Relaxed crystal structures

Ca2LaGaS5 (P4/mmm), relaxed in r2SCAN:
{"group": "P4/mmm", "cell": {"a": 3.831, "c": 14.241}, "sites": [["Ca", "2g", 0, 0, 0.3], ["La", "1c", 0.5, 0.5, 0], ["Ga", "1d", 0.5, 0.5, 0.5], ["S", "1b", 0, 0, 0.5], ["S", "2g", 0, 0, 0.1083], ["S", "2h", 0.5, 0.5, 0.3384]]}

Ca2LaGaS5 (Pnma), relaxed in r2SCAN:
{"group": "Pnma", "cell": {"a": 11.746, "b": 8.847, "c": 8.121}, "sites": [["Ca", "8d", 0.189, 0.9681, 0.0621], ["La", "4c", -0.0071, 0.25, 0.3922], ["Ga", "4c", 0.1135, 0.25, 0.8141], ["S", "4c", 0.3035, 0.25, 0.849], ["S", "4c", 0.9956, 0.25, 0.0275], ["S", "8d", 0.0806, 0.0486, 0.6586], ["S", "4c", 0.2281, 0.25, 0.3131]]}

Ca2LaGaS5 (Cmc21), relaxed in r2SCAN:
{"group": "Cmc2_1", "cell": {"a": 3.901, "b": 17.837, "c": 11.789}, "sites": [["Ca", "4a", 0, 0.7956, 0], ["Ca", "4a", 0, 0.8781, 0.3372], ["La", "4a", 0, 0.1224, 0.1983], ["Ga", "4a", 0, 0.4419, 0.0847], ["S", "4a", 0, 0.3242, 0.1636], ["S", "4a", 0, 0.2968, 0.8328], ["S", "4a", 0, 0.9601, -0.0206], ["S", "4a", 0, 0.6423, 0.0134], ["S", "4a", 0, 0.5032, 0.2505]]}

Ca2LaGaS5 (Cmc21), relaxed in r2SCAN:
{"group": "Cmc2_1", "cell": {"a": 3.898, "b": 17.493, "c": 11.955}, "sites": [["Ca", "4a", 0, 0.7968, 0], ["La", "4a", 0, 0.8842, 0.3446], ["Ca", "4a", 0, 0.1334, 0.2073], ["Ga", "4a", 0, 0.4504, 0.0927], ["S", "4a", 0, 0.3278, 0.1656], ["S", "4a", 0, 0.2881, 0.8394], ["S", "4a", 0, 0.9626, 0.9867], ["S", "4a", 0, 0.6408, 0.0197], ["S", "4a", 0, 0.5093, 0.2582]]}

Ca2LaGaS5 (Pnma), relaxed in r2SCAN:
{"group": "Pnma", "cell": {"a": 11.907, "b": 3.895, "c": 18.181}, "sites": [["Ca", "4c", 0.7615, 0.25, 0.0441], ["La", "4c", 0.0952, 0.25, 0.1589], ["Ca", "4c", 0.4529, 0.25, 0.1002], ["Ga", "4c", 0.8496, 0.75, 0.1994], ["S", "4c", 0.9336, 0.75, 0.0835], ["S", "4c", 0.6051, 0.75, 0.0495], ["S", "4c", 0.7435, 0.25, 0.2057], ["S", "4c", 0.2527, 0.75, 0.1106], ["S", "4c", 1.0035, 0.75, 0.2695]]}

Ca2LaGaS5 (Pnma), relaxed in r2SCAN:
{"group": "Pnma", "cell": {"a": 11.658, "b": 3.895, "c": 18.267}, "sites": [["Ca", "4c", 0.7803, 0.25, 0.0398], ["Ca", "4c", 0.1019, 0.25, 0.1623], ["La", "4c", 0.4527, 0.25, 0.1115], ["Ga", "4c", 0.8492, 0.75, 0.1934], ["S", "4c", 0.9417, 0.75, 0.083], ["S", "4c", 0.6073, 0.75, 0.0459], ["S", "4c", 0.74, 0.25, 0.2017], ["S", "4c", 0.2599, 0.75, 0.1101], ["S", "4c", 1.0031, 0.75, 0.2671]]}

Ca2LaGaS5 (P21/m), relaxed in r2SCAN:
{"group": "P2_1/m", "cell": {"a": 11.919, "b": 3.935, "c": 10.185, "beta": 114.83}, "sites": [["Ca", "2e", 0.2791, 0.25, 0.1346], ["Ca", "2e", 1.002, 0.25, 0.2947], ["La", "2e", 0.6478, 0.25, 0.1967], ["Ga", "2e", 0.2609, 0.75, 0.4001], ["S", "2e", 0.1219, 0.75, 0.1643], ["S", "2e", 0.4521, 0.75, 0.1257], ["S", "2e", 0.3769, 0.25, 0.448], ["S", "2e", 0.8078, 0.75, 0.1631], ["S", "2e", 0.1359, 0.75, 0.5157]]}

Ca2LaGaS5 (Pnma), relaxed in r2SCAN:
{"group": "Pnma", "cell": {"a": 11.482, "b": 3.91, "c": 18.539}, "sites": [["La", "4c", 0.8008, 0.25, 0.0219], ["Ca", "4c", 0.136, 0.25, 0.1828], ["Ca", "4c", 0.467, 0.25, 0.1076], ["Ga", "4c", 0.8828, 0.75, 0.193], ["S", "4c", 0.9728, 0.75, 0.08], ["S", "4c", 0.6255, 0.75, 0.0413], ["S", "4c", 0.7723, 0.25, 0.1887], ["S", "4c", 0.2795, 0.75, 0.1214], ["S", "4c", 0.028, 0.75, 0.2716]]}

Ca3GeS5 (Pnma), relaxed in r2SCAN:
{"group": "Pnma", "cell": {"a": 11.89, "b": 3.794, "c": 18.449}, "sites": [["Ca", "4c", 0.7626, 0.25, 0.0391], ["Ca", "4c", 0.1166, 0.25, 0.1606], ["Ca", "4c", 0.4447, 0.25, 0.0967], ["Ge", "4c", 0.8688, 0.75, 0.1945], ["S", "4c", 0.9389, 0.75, 0.0839], ["S", "4c", 0.605, 0.75, 0.0544], ["S", "4c", 0.7539, 0.25, 0.203], ["S", "4c", 0.2605, 0.75, 0.1095], ["S", "4c", 0.0103, 0.75, 0.2675]]}

Ca3GeS5 (Cmc21), relaxed in r2SCAN:
{"group": "Cmc2_1", "cell": {"a": 3.785, "b": 18.223, "c": 11.919}, "sites": [["Ca", "4a", 0, 0.7951, 0], ["Ca", "4a", 0, 0.868, 0.3584], ["Ca", "4a", 0, 0.1311, 0.2023], ["Ge", "4a", 0, 0.4475, 0.1128], ["S", "4a", 0, 0.3328, 0.1722], ["S", "4a", 0, 0.2938, 0.8376], ["S", "4a", 0, 0.9629, -0.0007], ["S", "4a", 0, 0.6462, 0.0246], ["S", "4a", 0, 0.511, 0.2647]]}
